Relaxed structures from a DFT study of these cases:
- Ta (Im-3m)
- pseudomorphic Ta on Re(0001)

They can include metastable forms and reference structures, such as a clean host or a free molecule. Learned potentials proposed many of the starting structures, and made any amorphous part.

Whole layers (Re8Ta, net moment 0.2 μB), relaxed in r2SCAN+rVV10 with the first 2 atoms held:
9
Lattice="2.7515 0 0 1.3758 2.3829 0 0 0 37.6" pbc="T T F"
Re 0 0 2
Re 2.752 1.589 4.226
Re 0 0 6.491
Re 2.752 1.588 8.671
Re 1.377 2.382 10.951
Re 2.753 1.588 13.121
Re 1.377 2.382 15.416
Re 2.753 1.588 17.547
Ta 1.377 2.382 20

Whole layers (Re8Ta, net moment 0.3 μB), relaxed in r2SCAN+rVV10 with the first 2 atoms held:
9
Lattice="2.7515 0 0 1.3758 2.3829 0 0 0 37.6" pbc="T T F"
Re 0 0 2
Re 2.752 1.589 4.226
Re 0 0 6.489
Re 2.752 1.589 8.674
Re 0 0 10.948
Re 2.752 1.589 13.127
Re 0 0 15.415
Re 2.752 1.589 17.567
Ta 1.376 0.794 19.999

Whole layers (Re8Ta), relaxed in r2SCAN+rVV10 with the first 2 atoms held:
9
Lattice="2.7515 0 0 1.3758 2.3829 0 0 0 37.6" pbc="T T F"
Re 0 0 2
Re 2.752 1.589 4.226
Re 1.375 2.382 6.489
Re 2.751 1.587 8.673
Re 1.378 2.382 10.948
Re 2.756 1.588 13.127
Re 4.116 2.372 15.405
Re 2.733 1.573 17.564
Ta 0.68 0.388 19.925

Whole layers (Re8Ta), relaxed in PBEsol with the first 2 atoms held:
9
Lattice="2.7509 0 0 1.3755 2.3824 0 0 0 37.5917" pbc="T T F"
Re 0 0 2
Re 2.751 1.588 4.225
Re 4.125 2.382 6.479
Re 2.749 1.588 8.663
Re 2.75 0.001 10.926
Re 2.751 1.59 13.107
Re 4.11 2.375 15.372
Re 2.729 1.577 17.532
Ta 0.672 0.39 19.887

Whole layers (Re8Ta), relaxed in rev-vdW-DF2 with the first 2 atoms held:
9
Lattice="2.7676 0 0 1.3838 2.3968 0 0 0 37.82" pbc="T T F"
Re 0 0 2.012
Re 2.768 1.598 4.251
Re 1.383 2.396 6.519
Re 2.768 1.597 8.711
Re 0.002 0 10.99
Re 2.772 1.599 13.179
Re 4.138 2.388 15.459
Re 2.749 1.586 17.63
Ta 0.68 0.39 19.999

Whole layers (Re8Ta), relaxed in RPBE with the first 2 atoms held:
9
Lattice="2.7849 0 0 1.3924 2.4118 0 0 0 38.0565" pbc="T T F"
Re 0 0 2.024
Re 2.785 1.608 4.278
Re 4.175 2.411 6.562
Re 2.782 1.607 8.772
Re 2.784 0 11.069
Re 2.784 1.609 13.275
Re 4.16 2.403 15.574
Re 2.761 1.596 17.758
Ta 0.678 0.393 20.148

Whole layers (Re8Ta2), relaxed in r2SCAN+rVV10 with the first 2 atoms held:
10
Lattice="2.7515 0 0 1.3758 2.3829 0 0 0 37.6" pbc="T T F"
Re 0 0 2
Re 2.752 1.589 4.226
Re 0 0 6.49
Re 2.75 1.587 8.671
Re 1.374 2.379 10.95
Re 2.752 1.586 13.126
Re 0.001 0.002 15.413
Re 2.754 1.602 17.561
Ta 1.385 1.501 19.978
Ta 0.696 0.31 22.484

Whole layers (Re8Ta2), relaxed in r2SCAN+rVV10 with the first 2 atoms held:
10
Lattice="2.7515 0 0 1.3758 2.3829 0 0 0 37.6" pbc="T T F"
Re 0 0 2
Re 2.752 1.589 4.226
Re 2.751 0 6.49
Re 2.752 1.591 8.671
Re 2.753 0.004 10.95
Re 2.753 1.591 13.126
Re 2.751 0 15.413
Re 2.741 1.582 17.561
Ta 0.771 0.438 19.979
Ta 1.46 1.63 22.485

Whole layers (Re8Ta2), relaxed in PBEsol with the first 2 atoms held:
10
Lattice="2.7509 0 0 1.3755 2.3824 0 0 0 37.5917" pbc="T T F"
Re 0 0 2
Re 2.751 1.588 4.225
Re 1.375 2.382 6.48
Re 2.75 1.587 8.661
Re 1.374 2.379 10.928
Re 2.751 1.585 13.105
Re 0 0 15.379
Re 2.751 1.598 17.527
Ta 1.38 1.48 19.94
Ta 0.692 0.288 22.437

Whole layers (Re8Ta2), relaxed in rev-vdW-DF2 with the first 2 atoms held:
10
Lattice="2.7676 0 0 1.3838 2.3968 0 0 0 37.82" pbc="T T F"
Re 0 0 2.012
Re 2.768 1.598 4.251
Re 1.383 2.396 6.52
Re 2.767 1.596 8.709
Re 1.383 2.393 10.991
Re 2.768 1.594 13.177
Re 0 0 15.466
Re 2.768 1.606 17.625
Ta 1.389 1.488 20.052
Ta 0.697 0.287 22.562

Whole layers (Re8Ta2), relaxed in RPBE with the first 2 atoms held:
10
Lattice="2.7849 0 0 1.3924 2.4118 0 0 0 38.0565" pbc="T T F"
Re 0 0 2.024
Re 2.785 1.608 4.278
Re 0 0 6.563
Re 2.784 1.607 8.769
Re 1.391 2.408 11.07
Re 2.785 1.605 13.272
Re 0.001 0 15.581
Re 2.787 1.616 17.754
Ta 1.4 1.514 20.205
Ta 0.703 0.306 22.743

Whole layers (Re8Ta3), relaxed in r2SCAN+rVV10 with the first 2 atoms held:
11
Lattice="2.7515 0 0 1.3758 2.3829 0 0 0 37.6" pbc="T T F"
Re 0 0 2
Re 2.752 1.589 4.226
Re 2.75 0.004 6.49
Re 2.749 1.592 8.671
Re 2.748 0.003 10.949
Re 2.748 1.594 13.126
Re 2.747 0.011 15.411
Re 2.752 1.612 17.562
Ta 1.389 1.514 19.982
Ta 0.706 0.334 22.544
Ta 2.086 0.334 25.058

Whole layers (Re8Ta3), relaxed in PBEsol with the first 2 atoms held:
11
Lattice="2.7509 0 0 1.3755 2.3824 0 0 0 37.5917" pbc="T T F"
Re 0 0 2
Re 2.751 1.588 4.225
Re 0 0.001 6.48
Re 2.75 1.588 8.661
Re 1.375 2.381 10.928
Re 2.75 1.588 13.104
Re 2.751 0.003 15.378
Re 2.755 1.602 17.528
Ta 1.39 1.492 19.944
Ta 0.707 0.313 22.497
Ta 2.09 0.315 25

Whole layers (Re8Ta3), relaxed in rev-vdW-DF2 with the first 2 atoms held:
11
Lattice="2.7676 0 0 1.3838 2.3968 0 0 0 37.82" pbc="T T F"
Re 0 0 2.012
Re 2.768 1.598 4.251
Re 0.001 0 6.52
Re 2.768 1.597 8.709
Re 1.384 2.394 10.992
Re 2.768 1.596 13.177
Re 0.001 0.002 15.465
Re 2.773 1.609 17.625
Ta 1.4 1.499 20.056
Ta 0.714 0.312 22.622
Ta 2.103 0.314 25.139

Whole layers (Re8Ta3), relaxed in RPBE with the first 2 atoms held:
11
Lattice="2.7849 0 0 1.3924 2.4118 0 0 0 38.0565" pbc="T T F"
Re 0 0 2.024
Re 2.785 1.608 4.278
Re 0.001 0 6.563
Re 2.785 1.607 8.77
Re 1.393 2.408 11.07
Re 2.785 1.605 13.273
Re 0.001 0.001 15.581
Re 2.789 1.618 17.756
Ta 1.408 1.512 20.211
Ta 0.716 0.317 22.811
Ta 2.112 0.317 25.357

Whole layers (Re8Ta), relaxed in r2SCAN+rVV10 with the first 2 atoms held:
9
Lattice="2.7515 0 0 1.3758 2.3829 0 0 0 37.6" pbc="T T F"
Re 0 0 2
Re 2.752 1.589 4.226
Re 2.751 0 6.471
Re 2.752 1.588 8.695
Re 2.747 0.003 10.914
Re 2.758 1.585 13.181
Re 1.386 2.377 15.349
Ta 2.649 1.648 17.793
Re 2.002 0.433 20.128

Whole layers (Re8Ta), relaxed in r2SCAN+rVV10 with the first 2 atoms held:
9
Lattice="2.7515 0 0 1.3758 2.3829 0 0 0 37.6" pbc="T T F"
Re 0 0 2
Re 2.752 1.589 4.226
Re 1.376 2.378 6.472
Re 2.752 1.583 8.695
Re 1.376 2.372 10.916
Re 2.752 1.599 13.181
Re 1.376 2.375 15.352
Ta 2.752 1.368 17.793
Re 1.376 0.132 20.144

Whole layers (Re8Ta), relaxed in r2SCAN+rVV10 with the first 2 atoms held:
9
Lattice="2.7515 0 0 1.3758 2.3829 0 0 0 37.6" pbc="T T F"
Re 0 0 2
Re 2.752 1.589 4.226
Re 1.376 2.381 6.473
Re 2.752 1.589 8.695
Re 4.124 2.381 10.916
Re 2.748 1.587 13.171
Re 1.384 2.341 15.349
Ta 2.754 2.334 17.763
Re 2.274 1.286 20.101

Whole layers (Re8Ta), relaxed in PBEsol with the first 2 atoms held:
9
Lattice="2.7509 0 0 1.3755 2.3824 0 0 0 37.5917" pbc="T T F"
Re 0 0 2
Re 2.751 1.588 4.225
Re 0.001 0.001 6.465
Re 2.752 1.592 8.68
Re 2.749 0.004 10.899
Re 2.749 1.593 13.143
Re 1.386 2.357 15.319
Ta 2.756 2.31 17.73
Re 2.292 1.229 20.062

Whole layers (Re8Ta), relaxed in rev-vdW-DF2 with the first 2 atoms held:
9
Lattice="2.7676 0 0 1.3838 2.3968 0 0 0 37.82" pbc="T T F"
Re 0 0 2.012
Re 2.768 1.598 4.251
Re 0 0 6.503
Re 2.768 1.6 8.729
Re 2.764 0.001 10.96
Re 2.763 1.6 13.216
Re 1.392 2.368 15.403
Ta 2.769 2.325 17.827
Re 2.305 1.25 20.171

Whole layers (Re8Ta), relaxed in RPBE with the first 2 atoms held:
9
Lattice="2.7849 0 0 1.3924 2.4118 0 0 0 38.0565" pbc="T T F"
Re 0 0 2.024
Re 2.785 1.608 4.278
Re 1.394 2.411 6.546
Re 2.786 1.608 8.79
Re 4.176 2.411 11.037
Re 2.784 1.606 13.315
Re 1.404 2.378 15.515
Ta 2.789 2.33 17.962
Re 2.329 1.245 20.324
